Relaxed structures from a DFT study of a neutral Be atom on In's site in H-covered InP(001)-2×2

They can include metastable forms and reference structures, such as a clean host or a free molecule. Learned potentials proposed many of the starting structures, and made any amorphous part.

A slab (BeH16In55P64, net moment 1 μB), relaxed in r2SCAN+rVV10 with the first 28 atoms held:
136
Lattice="11.7716 0 0 0 11.7716 0 0 0 35" pbc="T T F"
H 0.703 0.703 6
H 6.588 0.703 6
H 2.24 2.24 6
H 8.126 2.24 6
H 5.183 5.183 6
H 11.069 5.183 6
H 0.703 6.588 6
H 6.588 6.588 6
H 2.24 8.126 6
H 8.126 8.126 6
H 5.183 11.069 6
H 11.069 11.069 6
P 1.472 1.472 6.929
P 7.357 1.472 6.929
P 4.414 4.414 6.929
P 10.3 4.414 6.929
P 1.472 7.357 6.929
P 7.357 7.357 6.929
P 4.414 10.3 6.929
P 10.3 10.3 6.929
In 2.943 0 8.4
In 8.829 0 8.4
In 0 2.943 8.4
In 5.886 2.943 8.4
In 2.943 5.886 8.4
In 8.829 5.886 8.4
In 0 8.829 8.4
In 5.886 8.829 8.4
P 4.41 1.506 9.872
P 10.288 1.512 9.873
P 1.506 4.41 9.873
P 7.398 4.402 9.872
P 4.402 7.397 9.873
P 10.295 7.392 9.872
P 1.512 10.288 9.872
P 7.391 10.296 9.873
In 0.031 0.031 11.301
In 5.918 0.033 11.323
In 0.033 5.919 11.322
In 5.918 5.916 11.301
In 3.011 3.01 11.371
In 8.894 3.01 11.391
In 3.009 8.895 11.39
In 8.896 8.896 11.371
P 1.508 1.507 12.778
P 7.393 1.511 12.813
P 4.478 4.474 12.827
P 1.508 7.395 12.812
P 7.395 7.393 12.778
P 10.361 10.362 12.826
P 10.361 4.476 12.853
P 4.475 10.361 12.853
In 8.877 0.048 14.29
In 2.969 0.066 14.287
In 0.065 2.969 14.285
In 5.931 2.99 14.297
In 2.993 5.932 14.288
In 8.857 5.953 14.288
In 0.045 8.877 14.292
In 5.951 8.854 14.284
P 4.437 1.535 15.764
P 10.364 1.505 15.761
P 1.54 4.438 15.754
P 7.392 4.481 15.763
P 4.479 7.388 15.759
P 10.323 7.426 15.763
P 7.424 10.324 15.755
P 1.502 10.365 15.762
In 5.928 0.034 17.18
In 8.883 2.998 17.191
In 0.044 5.924 17.173
In 2.996 8.881 17.184
In 0.044 0.048 17.278
In 2.988 2.993 17.282
In 5.935 5.936 17.28
In 8.875 8.883 17.284
P 7.403 1.515 18.62
P 10.356 4.465 18.648
P 1.518 7.4 18.621
P 4.466 10.337 18.65
P 1.512 1.523 18.771
P 4.466 4.46 18.763
P 7.401 7.415 18.776
P 10.344 10.354 18.771
In 3.038 0.011 20.168
In 8.825 0.101 20.173
In 5.977 2.934 20.163
In -0.001 3.031 20.195
In 8.926 5.903 20.175
In 2.951 5.981 20.156
In 0.087 8.821 20.157
In 5.887 8.917 20.207
P 4.545 1.435 21.644
P 7.488 4.378 21.617
P 1.468 4.539 21.641
P 1.588 10.269 21.617
P 10.242 1.61 21.661
P 10.426 7.342 21.653
P 4.388 7.443 21.666
P 7.314 10.458 21.658
In 0.025 0.029 22.876
In 3.032 3.014 22.912
In 5.933 5.867 22.929
In 8.863 8.901 22.903
In 8.815 2.994 23.333
In 0.069 5.929 23.285
In 2.98 8.884 23.27
In 5.973 0.118 23.352
P 1.509 1.517 24.245
P 7.417 7.383 24.271
P 10.298 10.4 24.316
P 4.57 4.321 24.404
P 10.364 4.467 24.831
P 1.522 7.423 24.843
P 4.495 10.306 24.823
P 7.261 1.703 24.963
In 2.899 0.223 25.922
Be 5.808 3.275 25.856
In 9.049 0.077 26.013
In 0.115 2.723 25.984
In 3.309 5.9 25.974
In 8.78 6.149 26.021
In 6.031 8.569 26.025
In 11.526 8.962 26.011
P 4.043 2.346 26.869
P 6.625 5.008 26.997
P 2.325 3.731 27.084
P 8.142 9.625 27.173
P 0.757 11.134 27.185
P 10.97 0.92 27.539
P 5.183 6.656 27.525
P 9.681 8.041 27.539
H 6.964 4.612 28.314
H 2.216 3.807 28.494
H 7.789 9.926 28.511
H 1.114 10.819 28.518

A slab (BeH16In55P64), relaxed in r2SCAN+rVV10 with the first 28 atoms held:
136
Lattice="11.7716 0 0 0 11.7716 0 0 0 35" pbc="T T F"
H 0.703 0.703 6
H 6.588 0.703 6
H 2.24 2.24 6
H 8.126 2.24 6
H 5.183 5.183 6
H 11.069 5.183 6
H 0.703 6.588 6
H 6.588 6.588 6
H 2.24 8.126 6
H 8.126 8.126 6
H 5.183 11.069 6
H 11.069 11.069 6
P 1.472 1.472 6.929
P 7.357 1.472 6.929
P 4.414 4.414 6.929
P 10.3 4.414 6.929
P 1.472 7.357 6.929
P 7.357 7.357 6.929
P 4.414 10.3 6.929
P 10.3 10.3 6.929
In 2.943 0 8.4
In 8.829 0 8.4
In 0 2.943 8.4
In 5.886 2.943 8.4
In 2.943 5.886 8.4
In 8.829 5.886 8.4
In 0 8.829 8.4
In 5.886 8.829 8.4
P 4.411 1.504 9.871
P 10.287 1.513 9.873
P 1.504 4.411 9.87
P 7.399 4.401 9.873
P 4.402 7.398 9.872
P 10.296 7.39 9.871
P 1.512 10.288 9.872
P 7.389 10.296 9.87
In 0.031 0.031 11.301
In 5.917 0.031 11.324
In 0.032 5.917 11.324
In 5.917 5.916 11.301
In 3.007 3.008 11.366
In 8.894 3.008 11.397
In 3.008 8.894 11.393
In 8.893 8.893 11.366
P 1.508 1.508 12.776
P 7.391 1.505 12.815
P 4.472 4.473 12.819
P 1.507 7.392 12.813
P 7.394 7.394 12.776
P 10.358 10.358 12.819
P 10.363 4.477 12.858
P 4.475 10.361 12.856
In 8.875 0.037 14.291
In 2.97 0.07 14.288
In 0.071 2.969 14.29
In 5.921 2.988 14.291
In 2.99 5.925 14.289
In 8.856 5.958 14.29
In 0.038 8.874 14.289
In 5.954 8.854 14.289
P 7.385 4.478 15.747
P 4.43 1.542 15.77
P 10.363 1.5 15.751
P 1.547 4.433 15.766
P 4.48 7.382 15.755
P 10.32 7.432 15.77
P 7.429 10.315 15.766
P 1.495 10.367 15.75
In 5.937 0.047 17.173
In 8.875 2.993 17.171
In 0.039 5.921 17.173
In 2.989 8.88 17.163
In 0.041 0.045 17.274
In 2.99 2.993 17.315
In 5.934 5.924 17.274
In 8.875 8.878 17.315
P 7.408 1.522 18.62
P 10.341 4.455 18.626
P 1.518 7.404 18.609
P 4.459 10.345 18.617
P 1.483 1.526 18.783
P 4.495 4.451 18.79
P 7.412 7.368 18.783
P 10.337 10.38 18.789
In 3.035 0.01 20.142
In 2.953 5.984 20.14
In 0.084 8.825 20.141
In 5.881 8.907 20.141
In 8.859 0.175 20.208
In 6.049 2.962 20.21
In 11.691 3.001 20.208
In 8.898 5.816 20.21
P 4.544 1.444 21.612
P 1.43 4.537 21.579
P 10.419 7.319 21.612
P 4.409 7.453 21.631
P 1.573 10.29 21.601
P 7.326 10.433 21.579
P 10.123 1.74 21.787
P 7.632 4.231 21.761
In 11.764 0.098 22.812
In 2.977 3.002 22.837
In 6.008 5.853 22.816
In 8.861 8.886 22.837
In 6.006 0.092 23.244
Be 8.862 3.002 23.193
In -0.001 5.857 23.244
In 2.977 8.887 23.233
P 1.521 1.505 24.228
P 4.456 4.475 24.229
P 7.387 7.407 24.228
P 10.358 10.341 24.229
P 7.554 1.685 24.608
P 10.178 4.309 24.608
P 1.499 7.379 24.79
P 4.484 10.364 24.79
In 9.119 0.046 25.861
In 2.928 0.305 25.942
In 0.045 2.744 25.86
In 5.732 3.035 25.865
In 3.25 5.87 25.949
In 8.828 6.131 25.864
In 5.994 8.613 25.949
In 11.559 8.935 25.942
P 2.269 3.682 27.117
P 6.644 5.219 27.134
P 8.181 9.594 27.117
P 0.738 11.125 27.155
P 10.969 0.895 27.484
P 3.848 2.174 27.474
P 5.108 6.755 27.528
P 9.689 8.015 27.474
H 1.945 4.012 28.456
H 6.993 4.871 28.462
H 7.852 9.918 28.456
H 1.065 10.799 28.493

A slab (BeH16In55P64), relaxed in r2SCAN+rVV10 with the first 28 atoms held:
136
Lattice="11.7716 0 0 0 11.7716 0 0 0 35" pbc="T T F"
H 0.703 0.703 6
H 6.588 0.703 6
H 2.24 2.24 6
H 8.126 2.24 6
H 5.183 5.183 6
H 11.069 5.183 6
H 0.703 6.588 6
H 6.588 6.588 6
H 2.24 8.126 6
H 8.126 8.126 6
H 5.183 11.069 6
H 11.069 11.069 6
P 1.472 1.472 6.929
P 7.357 1.472 6.929
P 4.414 4.414 6.929
P 10.3 4.414 6.929
P 1.472 7.357 6.929
P 7.357 7.357 6.929
P 4.414 10.3 6.929
P 10.3 10.3 6.929
In 2.943 0 8.4
In 8.829 0 8.4
In 0 2.943 8.4
In 5.886 2.943 8.4
In 2.943 5.886 8.4
In 8.829 5.886 8.4
In 0 8.829 8.4
In 5.886 8.829 8.4
P 4.417 1.494 9.872
P 10.287 1.512 9.865
P 1.494 4.417 9.872
P 7.395 4.404 9.861
P 4.404 7.395 9.861
P 10.305 7.383 9.872
P 1.512 10.287 9.864
P 7.383 10.306 9.872
In 0.025 0.024 11.292
In 5.911 5.911 11.299
In 5.912 0.026 11.357
In 3.001 3.001 11.36
In 8.883 3.002 11.386
In 0.026 5.912 11.357
In 3.002 8.883 11.386
In 8.878 8.878 11.361
P 1.499 1.499 12.759
P 7.377 1.535 12.825
P 4.468 4.468 12.802
P 1.535 7.377 12.825
P 7.383 7.383 12.766
P 10.352 10.352 12.798
P 10.319 4.478 12.865
P 4.478 10.319 12.864
In 8.865 0.037 14.262
In 2.964 0.051 14.262
In 0.05 2.962 14.262
In 5.943 3.056 14.328
In 3.057 5.944 14.328
In 8.771 5.916 14.328
In 5.914 8.77 14.328
In 0.036 8.863 14.262
P 4.431 1.538 15.712
P 10.328 1.516 15.73
P 1.539 4.43 15.708
P 10.306 7.412 15.712
P 1.515 10.329 15.726
P 7.413 10.305 15.708
P 7.212 4.631 15.881
P 4.63 7.213 15.884
In 5.92 0.03 17.11
In 8.795 3.051 17.093
In 0.034 5.916 17.11
In 3.047 8.799 17.093
In 0.034 0.031 17.212
In 3.046 3.049 17.239
Be 5.919 5.916 17.198
In 8.797 8.8 17.239
P 4.619 4.618 18.516
P 7.224 7.224 18.51
P 7.39 1.514 18.553
P 10.328 4.451 18.559
P 1.514 7.39 18.553
P 4.451 10.327 18.559
P 1.529 1.529 18.674
P 10.312 10.313 18.68
In 5.935 3.004 19.998
In 3.016 5.947 19.999
In 8.835 5.908 19.999
In 5.896 8.823 19.999
In 3.032 0 20.067
In 8.819 0.084 20.068
In 11.759 3.019 20.068
In 0.072 8.806 20.067
P 4.537 1.467 21.518
P 7.466 4.375 21.52
P 1.465 4.538 21.49
P 10.375 7.304 21.518
P 4.378 7.463 21.549
P 1.582 10.259 21.527
P 7.303 10.377 21.49
P 10.262 1.579 21.557
In 0.046 0.023 22.797
In 2.97 2.991 22.784
In 5.931 5.909 22.791
In 8.851 8.872 22.783
In 5.934 0.021 23.135
In 0.048 5.907 23.135
In 8.845 2.997 23.172
In 2.97 8.872 23.171
P 1.511 1.51 24.195
P 4.449 4.447 24.199
P 7.393 7.392 24.199
P 10.331 10.33 24.195
P 7.388 1.498 24.737
P 10.344 4.454 24.737
P 1.499 7.387 24.736
P 4.454 10.343 24.737
In 2.917 0.296 25.91
In 0.102 2.723 25.91
In 5.662 3.038 25.911
In 3.233 5.855 25.909
In 8.804 6.181 25.91
In 5.987 8.609 25.909
In 11.547 8.924 25.911
In 9.119 11.74 25.91
P 2.267 3.688 27.114
P 6.633 5.209 27.107
P 8.153 9.575 27.114
P 0.747 11.095 27.105
P 10.97 0.872 27.468
P 3.816 2.139 27.478
P 5.083 6.759 27.469
P 9.702 8.026 27.478
H 1.931 4.023 28.448
H 6.967 4.876 28.442
H 7.819 9.912 28.448
H 1.083 10.76 28.439

A slab (BeH16In55P64), relaxed in r2SCAN+rVV10 with the first 28 atoms held:
136
Lattice="11.7716 0 0 0 11.7716 0 0 0 35" pbc="T T F"
H 0.703 0.703 6
H 6.588 0.703 6
H 2.24 2.24 6
H 8.126 2.24 6
H 5.183 5.183 6
H 11.069 5.183 6
H 0.703 6.588 6
H 6.588 6.588 6
H 2.24 8.126 6
H 8.126 8.126 6
H 5.183 11.069 6
H 11.069 11.069 6
P 1.472 1.472 6.929
P 7.357 1.472 6.929
P 4.414 4.414 6.929
P 10.3 4.414 6.929
P 1.472 7.357 6.929
P 7.357 7.357 6.929
P 4.414 10.3 6.929
P 10.3 10.3 6.929
In 2.943 0 8.4
In 8.829 0 8.4
In 0 2.943 8.4
In 5.886 2.943 8.4
In 2.943 5.886 8.4
In 8.829 5.886 8.4
In 0 8.829 8.4
In 5.886 8.829 8.4
P 4.409 1.505 9.871
P 10.289 1.511 9.872
P 1.505 4.409 9.87
P 7.395 4.405 9.872
P 4.405 7.395 9.873
P 10.295 7.391 9.871
P 1.511 10.289 9.872
P 7.391 10.295 9.87
In 0.031 0.031 11.305
In 5.917 0.031 11.32
In 0.031 5.917 11.32
In 5.917 5.916 11.312
In 3.007 3.008 11.371
In 8.892 3.009 11.388
In 3.008 8.893 11.388
In 8.893 8.893 11.371
P 1.508 1.508 12.783
P 7.392 1.507 12.805
P 4.471 4.471 12.829
P 10.36 4.475 12.848
P 1.507 7.392 12.805
P 7.396 7.396 12.787
P 4.475 10.36 12.848
P 10.359 10.359 12.826
In 8.872 0.046 14.288
In 2.974 0.064 14.288
In 0.062 2.972 14.288
In 5.928 2.981 14.292
In 2.983 5.93 14.292
In 8.863 5.951 14.292
In 0.044 8.87 14.288
In 5.949 8.861 14.292
P 7.388 4.473 15.749
P 4.443 1.526 15.769
P 10.357 1.504 15.757
P 1.526 4.443 15.764
P 4.473 7.389 15.754
P 10.336 7.419 15.769
P 7.419 10.336 15.764
P 1.504 10.358 15.752
In 5.931 0.041 17.213
In 8.874 2.994 17.186
In 0.045 5.926 17.213
In 2.99 8.878 17.186
In 0.045 0.041 17.26
In 2.992 2.996 17.273
In 5.93 5.927 17.264
In 8.872 8.875 17.273
P 1.515 1.514 18.746
P 7.39 1.549 18.654
P 10.313 4.472 18.66
P 1.549 7.39 18.653
P 7.402 7.401 18.745
P 4.473 10.314 18.66
P 4.462 4.461 18.751
P 10.348 10.347 18.753
In 3.044 0.012 20.148
In 8.831 0.096 20.146
In 11.769 3.028 20.146
In 0.082 8.816 20.147
In 5.997 3.015 20.208
In 8.845 5.868 20.208
In 3.028 6.009 20.206
In 5.857 8.832 20.207
P 4.537 1.459 21.621
P 10.251 1.611 21.627
P 1.457 4.538 21.587
P 10.403 7.326 21.621
P 1.611 10.251 21.597
P 7.324 10.405 21.588
P 7.285 4.577 21.752
P 4.577 7.285 21.779
In 0.055 0.035 22.851
In 3.059 3.083 22.887
Be 5.944 5.918 22.895
In 8.781 8.806 22.888
In 5.947 0.031 23.223
In 8.787 3.076 23.182
In 0.06 5.915 23.223
In 3.048 8.816 23.177
P 4.64 4.63 24.098
P 7.232 7.223 24.097
P 1.543 1.547 24.22
P 10.317 10.32 24.221
P 7.41 1.528 24.78
P 10.333 4.454 24.78
P 1.531 7.405 24.778
P 4.456 10.333 24.779
In 5.672 3.115 25.847
In 8.746 6.192 25.847
In 2.933 0.305 25.927
In 0.106 2.731 25.929
In 3.311 5.871 25.855
In 5.99 8.551 25.854
In 11.558 8.928 25.925
In 9.132 11.755 25.931
P 2.309 3.722 27.09
P 8.141 9.553 27.089
P 0.756 11.106 27.144
P 6.625 5.238 27.176
P 10.986 0.877 27.508
P 3.855 2.192 27.451
P 5.089 6.773 27.529
P 9.672 8.007 27.451
H 2.007 4.106 28.419
H 7.76 9.857 28.419
H 6.968 4.897 28.507
H 1.096 10.77 28.477

A slab (BeH16In55P64), relaxed in r2SCAN+rVV10 with the first 28 atoms held:
136
Lattice="11.7716 0 0 0 11.7716 0 0 0 35" pbc="T T F"
H 0.703 0.703 6
H 6.588 0.703 6
H 2.24 2.24 6
H 8.126 2.24 6
H 5.183 5.183 6
H 11.069 5.183 6
H 0.703 6.588 6
H 6.588 6.588 6
H 2.24 8.126 6
H 8.126 8.126 6
H 5.183 11.069 6
H 11.069 11.069 6
P 1.472 1.472 6.929
P 7.357 1.472 6.929
P 4.414 4.414 6.929
P 10.3 4.414 6.929
P 1.472 7.357 6.929
P 7.357 7.357 6.929
P 4.414 10.3 6.929
P 10.3 10.3 6.929
In 2.943 0 8.4
In 8.829 0 8.4
In 0 2.943 8.4
In 5.886 2.943 8.4
In 2.943 5.886 8.4
In 8.829 5.886 8.4
In 0 8.829 8.4
In 5.886 8.829 8.4
P 4.409 1.501 9.872
P 10.289 1.511 9.867
P 1.502 4.41 9.867
P 7.398 4.405 9.872
P 4.404 7.396 9.868
P 10.297 7.388 9.871
P 1.511 10.29 9.871
P 7.388 10.296 9.867
In 0.028 0.031 11.304
In 5.913 0.023 11.329
In 0.029 5.91 11.327
In 5.916 5.919 11.307
In 2.996 3 11.371
In 8.894 3.005 11.391
In 3.007 8.889 11.389
In 8.884 8.887 11.368
P 1.494 1.507 12.788
P 7.392 1.503 12.8
P 4.469 4.469 12.81
P 1.509 7.386 12.804
P 7.385 7.399 12.788
P 10.351 10.358 12.813
P 10.364 4.466 12.858
P 4.474 10.347 12.857
In 8.87 0.041 14.287
In 2.97 0.063 14.284
In 0.056 2.962 14.322
In 5.923 2.984 14.279
In 2.989 5.921 14.288
In 8.847 5.942 14.285
In 0.037 8.87 14.273
In 5.945 8.852 14.322
P 4.438 1.534 15.745
P 7.38 4.467 15.741
P 10.322 7.421 15.742
P 1.493 10.355 15.737
P 10.322 1.505 15.778
P 1.567 4.421 15.771
P 4.484 7.349 15.775
P 7.41 10.354 15.775
In 0.043 5.917 17.149
In 5.955 0.113 17.22
In 8.793 2.958 17.226
In 2.988 8.869 17.156
In 0.037 0.038 17.252
In 3.06 3.009 17.318
In 5.903 5.846 17.311
In 8.868 8.876 17.26
P 10.332 4.452 18.59
P 1.539 7.368 18.6
P 4.459 10.35 18.59
P 1.521 1.513 18.721
P 7.394 7.386 18.722
P 10.319 10.365 18.745
P 7.221 1.686 18.762
P 4.621 4.291 18.888
In 3.106 0.071 20.128
In 8.76 0.163 20.08
Be 5.968 2.935 20.103
In 11.765 3.023 20.106
In 8.85 5.815 20.13
In 3.017 5.905 20.077
In 0.084 8.811 20.101
In 5.872 8.903 20.106
P 4.698 1.611 21.408
P 7.303 4.21 21.383
P 1.616 10.284 21.532
P 10.261 1.586 21.583
P 1.452 4.527 21.556
P 10.394 7.296 21.563
P 4.383 7.455 21.587
P 7.321 10.421 21.552
In 3.048 2.975 22.746
In 5.953 5.838 22.748
In 0.058 0.028 22.802
In 8.856 8.873 22.802
In 5.911 0.11 23.113
In 8.774 3.023 23.116
In 0.053 5.911 23.186
In 2.971 8.886 23.187
P 1.555 1.514 24.169
P 4.448 4.46 24.22
P 7.396 7.352 24.169
P 10.342 10.336 24.203
P 10.307 4.445 24.72
P 4.468 10.373 24.721
P 7.384 1.525 24.755
P 1.506 7.403 24.766
In 2.926 0.303 25.913
In 0.109 2.728 25.855
In 5.66 3.054 25.929
In 3.239 5.872 25.923
In 8.806 6.183 25.91
In 5.989 8.608 25.857
In 11.549 8.937 25.925
In 9.121 11.761 25.898
P 2.257 3.698 27.113
P 6.628 5.233 27.13
P 8.15 9.579 27.091
P 0.749 11.113 27.114
P 10.981 0.897 27.449
P 3.802 2.157 27.495
P 5.092 6.792 27.475
P 9.693 8.037 27.482
H 1.893 4.021 28.443
H 7.783 9.906 28.42
H 6.962 4.915 28.469
H 1.079 10.791 28.453

A slab (BeH16In55P64), relaxed in r2SCAN+rVV10 with the first 28 atoms held:
136
Lattice="11.7716 0 0 0 11.7716 0 0 0 35" pbc="T T F"
H 0.703 0.703 6
H 6.588 0.703 6
H 2.24 2.24 6
H 8.126 2.24 6
H 5.183 5.183 6
H 11.069 5.183 6
H 0.703 6.588 6
H 6.588 6.588 6
H 2.24 8.126 6
H 8.126 8.126 6
H 5.183 11.069 6
H 11.069 11.069 6
P 1.472 1.472 6.929
P 7.357 1.472 6.929
P 4.414 4.414 6.929
P 10.3 4.414 6.929
P 1.472 7.357 6.929
P 7.357 7.357 6.929
P 4.414 10.3 6.929
P 10.3 10.3 6.929
In 2.943 0 8.4
In 8.829 0 8.4
In 0 2.943 8.4
In 5.886 2.943 8.4
In 2.943 5.886 8.4
In 8.829 5.886 8.4
In 0 8.829 8.4
In 5.886 8.829 8.4
P 4.404 1.506 9.872
P 10.291 1.508 9.862
P 1.51 4.407 9.871
P 7.394 4.405 9.861
P 4.408 7.391 9.865
P 10.293 7.396 9.872
P 1.505 10.294 9.864
P 7.391 10.29 9.871
In 0.023 0.026 11.307
In 5.915 0.029 11.321
In 0.021 5.907 11.319
In 5.913 5.908 11.307
In 2.997 2.998 11.394
In 8.884 2.998 11.38
In 2.998 8.884 11.374
In 8.883 8.883 11.394
P 1.468 1.513 12.795
P 7.389 1.503 12.794
P 4.497 4.453 12.833
P 10.35 4.464 12.831
P 1.502 7.388 12.79
P 7.399 7.354 12.795
P 4.464 10.35 12.829
P 10.339 10.383 12.833
In 2.958 0.058 14.263
In 8.892 0.108 14.326
In 11.748 2.933 14.326
In 5.993 3.005 14.327
In 2.983 5.915 14.262
In 8.821 5.863 14.326
In 5.942 8.842 14.263
In 0.027 8.867 14.262
P 4.44 1.53 15.714
P 1.517 4.425 15.709
P 4.491 7.351 15.728
P 10.312 7.402 15.713
P 7.417 10.325 15.709
P 1.465 10.377 15.724
P 10.178 1.666 15.88
P 7.552 4.292 15.877
In 5.993 0.103 17.139
Be 8.862 2.979 17.123
In 11.731 5.841 17.138
In 2.977 8.867 17.114
In 11.732 0.103 17.18
In 2.978 2.981 17.216
In 5.992 5.843 17.18
In 8.863 8.866 17.216
P 7.561 1.675 18.389
P 10.163 4.277 18.393
P 1.479 7.364 18.53
P 4.474 10.36 18.536
P 1.492 1.506 18.686
P 4.461 4.448 18.692
P 7.392 7.378 18.686
P 10.334 10.347 18.692
In 8.802 0.16 19.998
In 6.033 2.902 19.997
In 11.68 3.036 19.997
In 8.934 5.807 19.996
In 2.935 5.971 20.06
In 0.072 8.807 20.059
In 5.87 8.902 20.06
In 3.029 11.769 20.06
P 4.555 1.442 21.513
P 7.47 4.369 21.522
P 1.396 4.514 21.483
P 10.397 7.284 21.511
P 1.584 10.254 21.521
P 7.325 10.442 21.483
P 10.257 1.582 21.551
P 4.37 7.468 21.552
In 2.965 2.987 22.737
In 8.852 8.872 22.737
In 0.041 0.024 22.781
In 5.932 5.905 22.782
In 5.936 0.023 23.155
In 8.85 2.991 23.17
In 0.044 5.903 23.154
In 2.963 8.878 23.177
P 1.519 1.508 24.173
P 4.433 4.445 24.173
P 7.394 7.405 24.173
P 10.33 10.319 24.173
P 7.388 1.503 24.741
P 10.336 4.451 24.742
P 1.499 7.386 24.738
P 4.454 10.34 24.74
In 2.917 0.3 25.901
In 0.107 2.718 25.892
In 5.652 3.042 25.893
In 3.232 5.851 25.899
In 8.799 6.188 25.893
In 5.989 8.607 25.899
In 11.542 8.924 25.9
In 9.121 11.734 25.891
P 2.264 3.688 27.103
P 6.629 5.211 27.083
P 8.152 9.575 27.103
P 0.748 11.091 27.088
P 10.97 0.869 27.447
P 3.815 2.142 27.467
P 5.081 6.759 27.454
P 9.699 8.024 27.467
H 1.925 4.024 28.436
H 6.966 4.872 28.416
H 7.818 9.914 28.436
H 1.08 10.757 28.423

A slab (BeH16In55P64, net moment 0.1 μB), relaxed in r2SCAN+rVV10 with the first 28 atoms held:
136
Lattice="11.7716 0 0 0 11.7716 0 0 0 35" pbc="T T F"
H 0.703 0.703 6
H 6.588 0.703 6
H 2.24 2.24 6
H 8.126 2.24 6
H 5.183 5.183 6
H 11.069 5.183 6
H 0.703 6.588 6
H 6.588 6.588 6
H 2.24 8.126 6
H 8.126 8.126 6
H 5.183 11.069 6
H 11.069 11.069 6
P 1.472 1.472 6.929
P 7.357 1.472 6.929
P 4.414 4.414 6.929
P 10.3 4.414 6.929
P 1.472 7.357 6.929
P 7.357 7.357 6.929
P 4.414 10.3 6.929
P 10.3 10.3 6.929
In 2.943 0 8.4
In 8.829 0 8.4
In 0 2.943 8.4
In 5.886 2.943 8.4
In 2.943 5.886 8.4
In 8.829 5.886 8.4
In 0 8.829 8.4
In 5.886 8.829 8.4
P 4.413 1.5 9.855
P 10.265 1.522 9.873
P 1.528 4.397 9.873
P 7.391 4.406 9.854
P 4.424 7.365 9.873
P 10.299 7.387 9.857
P 1.506 10.289 9.857
P 7.367 10.328 9.873
In 0.016 0.031 11.282
In 5.881 5.836 11.347
In 0.027 5.897 11.302
In 8.868 8.885 11.337
In 5.934 0.094 11.368
In 3.061 3.019 11.396
In 8.807 2.967 11.417
In 3.003 8.873 11.358
P 1.509 1.501 12.731
P 7.38 7.375 12.733
P 10.336 4.456 12.799
P 1.524 7.357 12.775
P 4.464 10.355 12.802
P 10.319 10.374 12.783
P 7.218 1.666 12.929
P 4.628 4.291 12.932
In 3.026 0.12 14.245
In 8.791 0.1 14.196
In 0.047 2.952 14.222
Be 5.907 2.978 14.211
In 3.048 5.842 14.193
In 8.77 5.863 14.244
In 5.935 8.84 14.225
In 0.026 8.861 14.214
P 4.596 1.693 15.504
P 7.201 4.29 15.5
P 10.336 1.487 15.681
P 1.533 4.422 15.674
P 4.462 7.361 15.679
P 10.286 7.385 15.658
P 7.408 10.322 15.677
P 1.508 10.372 15.654
In 5.891 0.103 17.003
In 8.781 2.999 17.009
In 3.052 2.949 17.104
In 5.94 5.832 17.099
In 0.025 5.909 17.066
In 2.974 8.866 17.073
In 0.032 0.026 17.166
In 8.858 8.858 17.172
P 7.385 1.501 18.521
P 10.295 4.434 18.489
P 1.498 7.387 18.521
P 4.455 10.366 18.489
P 1.535 1.51 18.618
P 7.376 7.351 18.618
P 4.451 4.438 18.657
P 10.335 10.326 18.664
In 8.817 0.083 20.042
In 5.956 2.918 20.048
In 11.751 3.008 19.998
In 8.906 5.874 20.037
In 2.939 5.961 20.037
In 5.866 8.895 19.998
In 3.026 11.765 20.037
In 0.071 8.803 20.054
P 4.517 1.423 21.54
P 10.266 1.58 21.521
P 7.466 4.367 21.511
P 1.413 4.515 21.489
P 10.4 7.306 21.536
P 4.373 7.472 21.517
P 1.584 10.255 21.508
P 7.305 10.394 21.492
In 0.041 0.021 22.775
In 2.953 2.983 22.77
In 5.924 5.911 22.769
In 8.842 8.866 22.775
In 5.93 0.005 23.158
In 8.854 2.984 23.159
In 0.044 5.894 23.16
In 2.966 8.871 23.162
P 1.5 1.501 24.184
P 4.437 4.449 24.171
P 7.385 7.385 24.185
P 10.327 10.33 24.176
P 7.391 1.496 24.726
P 10.333 4.441 24.739
P 1.503 7.384 24.729
P 4.447 10.326 24.739
In 2.909 0.289 25.904
In 0.098 2.711 25.909
In 5.657 3.04 25.887
In 3.232 5.848 25.903
In 8.794 6.173 25.903
In 5.984 8.597 25.91
In 11.543 8.925 25.896
In 9.119 11.733 25.903
P 2.263 3.685 27.093
P 6.63 5.197 27.087
P 8.148 9.57 27.093
P 0.746 11.084 27.089
P 10.964 0.863 27.458
P 3.818 2.135 27.451
P 5.078 6.748 27.459
P 9.702 8.018 27.453
H 1.933 4.019 28.429
H 6.961 4.852 28.42
H 7.817 9.905 28.429
H 1.078 10.743 28.423
